Relaxed structures: GaSb/In0.75Al0.0625Ga0.1875As0.8125Sb0.1875 on GaSb(001)

Each layer is strained to the substrate's lattice, and an alloy is one quasirandom cell.

Bulk In0.75Al0.0625Ga0.1875As0.8125Sb0.1875, strained in its (001) plane (1 Al, 13 As, 3 Ga, 12 In and 3 Sb atoms), relaxed in r2SCAN+rVV10:
32
Lattice="8.6394 0 0 0 8.6394 0 0 0 12.0196" pbc="T T T"
In 4.435 8.587 0.698
In 8.532 0.056 0.774
In 4.359 4.368 0.806
Al 8.609 4.291 0.887
As 2.082 4.406 2.256
As 6.565 4.401 2.282
Sb 2.181 8.563 2.326
As 6.463 8.55 2.373
In 6.482 2.191 3.735
Ga 6.499 6.436 3.708
In 2.153 2.268 3.837
Ga 2.137 6.379 3.773
As 4.343 6.42 5.058
As 8.611 6.438 5.092
As 4.362 2.192 5.259
As 8.592 2.184 5.293
In 4.422 8.582 6.625
In 4.352 4.357 6.729
In 8.528 8.573 6.663
In 8.6 4.374 6.76
Sb 2.163 0.019 8.237
As 2.171 4.305 8.212
As 6.459 4.416 8.296
As 6.465 8.546 8.319
Ga 6.419 6.45 9.685
In 6.489 2.196 9.771
In 2.243 6.382 9.784
In 2.139 2.267 9.885
As 4.459 6.443 11.183
As 4.352 2.191 11.328
Sb 8.526 6.372 11.265
As 8.597 2.306 11.413

A superlattice of the two layers (2 Al, 20 As, 29 Ga, 17 In and 28 Sb atoms), relaxed in r2SCAN:
96
Lattice="8.6394 0 0 0 8.6394 0 0 0 36.3634" pbc="T T T"
Ga 8.623 4.344 0.745
Ga 4.342 4.359 0.744
Ga 0.01 8.597 0.702
Ga 4.314 8.587 0.679
Sb 2.167 8.606 2.236
Sb 6.477 8.608 2.222
Sb 2.163 4.34 2.251
Sb 6.482 4.339 2.286
Ga 2.165 2.152 3.748
Ga 6.478 2.14 3.756
Ga 2.161 6.475 3.799
Ga 6.482 6.489 3.806
Sb 0.003 2.15 5.295
Sb 4.32 2.151 5.297
Sb 0.003 6.482 5.331
Sb 4.32 6.481 5.327
Ga 4.32 0.003 6.848
Ga 0 4.309 6.845
Ga 4.322 4.31 6.842
Ga 0.002 0.005 6.851
Sb 2.163 0 8.376
Sb 6.478 0 8.379
Sb 2.164 4.315 8.381
Sb 6.477 4.315 8.382
Ga 2.165 2.151 9.91
Ga 6.476 2.154 9.914
Ga 2.164 6.484 9.912
Ga 6.477 6.481 9.917
Sb 0.004 2.151 11.429
Sb 0.004 6.484 11.442
Sb 4.317 2.147 11.45
Sb 4.317 6.492 11.46
Ga 0 0.007 12.979
Ga 4.321 0.008 13.02
Ga 0.012 4.309 12.95
Ga 4.31 4.313 12.966
Sb 2.136 0.017 14.54
Sb 6.503 0.014 14.541
Sb 2.154 4.305 14.504
Sb 6.487 4.305 14.456
Ga 6.504 6.438 15.998
Ga 2.133 6.467 16.027
Ga 2.134 2.176 16.095
Ga 6.505 2.203 16.058
Sb 4.33 6.46 17.474
Sb 4.336 2.182 17.568
Sb 8.627 6.375 17.567
Sb 8.622 2.28 17.66
In 4.425 8.597 19.23
In 8.537 8.606 19.213
Al 0.005 4.379 19.326
In 4.302 4.369 19.305
As 6.57 4.431 20.71
As 2.059 4.416 20.775
As 6.487 8.537 20.848
Sb 2.155 8.566 20.826
In 6.507 2.209 22.187
Ga 6.497 6.434 22.201
In 2.125 2.267 22.343
Ga 2.135 6.39 22.285
As 4.346 6.424 23.562
As 8.605 6.439 23.599
As 4.374 2.202 23.719
As 8.575 2.191 23.804
In 4.423 8.598 25.119
In 4.354 4.352 25.226
In 8.521 8.573 25.175
In 8.597 4.38 25.275
Sb 2.166 0.028 26.745
As 2.175 4.308 26.723
As 6.454 4.415 26.81
As 6.458 8.552 26.829
Ga 6.414 6.454 28.198
In 6.485 2.197 28.294
In 2.242 6.386 28.301
In 2.139 2.273 28.407
As 4.462 6.443 29.705
Sb 8.519 6.373 29.787
As 4.353 2.191 29.857
As 8.594 2.309 29.94
In 4.436 8.583 31.248
In 8.533 0.056 31.326
Al 8.597 4.293 31.441
In 4.376 4.372 31.358
As 2.084 4.417 32.785
As 6.567 4.392 32.875
Sb 2.184 8.546 32.876
As 6.463 8.55 32.932
In 6.475 2.168 34.333
In 2.167 2.274 34.345
Ga 2.139 6.364 34.337
Ga 6.504 6.452 34.293
As 4.33 6.429 35.655
As 8.633 6.447 35.694
As -0.001 2.169 35.845
As 4.324 2.188 35.854
